Relaxed crystal structures

GdPt2Al (Pnma), relaxed in r2SCAN:
{"group": "Pnma", "cell": {"a": 7.303, "b": 7.028, "c": 5.757}, "sites": [["Gd", "4c", 0.0262, 0.25, 0.1495], ["Pt", "8d", 0.1826, 0.0516, 0.5865], ["Al", "4c", 0.3838, 0.25, 0.8534]]}

LuPt2B (P6222), relaxed in PBE:
{"group": "P6_222", "cell": {"a": 5.286, "c": 7.959}, "sites": [["Lu", "3c", 0.5, 0, 0], ["Pt", "6i", 0.1522, 0.3044, 0], ["B", "3d", 0.5, 0, 0.5]]}

ScPd2B (P6222), relaxed in r2SCAN:
{"group": "P6_222", "cell": {"a": 5.105, "c": 7.902}, "sites": [["Sc", "3c", 0.5, 0, 0], ["Pd", "6i", 0.1511, 0.3022, 0], ["B", "3d", 0.5, 0, 0.5]]}

LuPd2Al (P63/mmc), relaxed in r2SCAN:
{"group": "P6_3/mmc", "cell": {"a": 4.313, "c": 8.931}, "sites": [["Lu", "2c", "1/3", "2/3", 0.25], ["Pd", "4f", "1/3", "2/3", 0.5817], ["Al", "2a", 0, 0, 0]]}

LuPd2Al (Pnma), relaxed in r2SCAN:
{"group": "Pnma", "cell": {"a": 7.068, "b": 7.048, "c": 5.675}, "sites": [["Lu", "4c", 0.023, 0.25, 0.1523], ["Pd", "8d", 0.1875, 0.05, 0.5851], ["Al", "4c", 0.3861, 0.25, 0.8528]]}

ScPd2Al (P63/mmc), relaxed in r2SCAN:
{"group": "P6_3/mmc", "cell": {"a": 4.263, "c": 8.631}, "sites": [["Sc", "2c", "1/3", "2/3", 0.25], ["Pd", "4f", "1/3", "2/3", 0.5849], ["Al", "2a", 0, 0, 0]]}

LuPd2Al (Fm-3m), relaxed in r2SCAN:
{"group": "Fm-3m", "cell": {"a": 6.493}, "sites": [["Lu", "4a", 0, 0, 0], ["Pd", "8c", 0.25, 0.25, 0.25], ["Al", "4b", 0.5, 0.5, 0.5]]}

LuPd2Al (P63/mmc), relaxed in r2SCAN:
{"group": "P6_3/mmc", "cell": {"a": 4.354, "c": 17.455}, "sites": [["Lu", "2a", 0, 0, 0], ["Lu", "2c", "1/3", "2/3", 0.25], ["Pd", "4f", "1/3", "2/3", 0.0836], ["Pd", "4e", 0, 0, 0.1644], ["Al", "4f", "1/3", "2/3", 0.6219]]}

LuPd2Al (Cmcm), relaxed in r2SCAN:
{"group": "Cmcm", "cell": {"a": 3.587, "b": 10.746, "c": 7.252}, "sites": [["Lu", "4c", 0, 0.4579, 0.25], ["Pd", "8f", 0, 0.1366, 0.0481], ["Al", "4c", 0, 0.7337, 0.25]]}
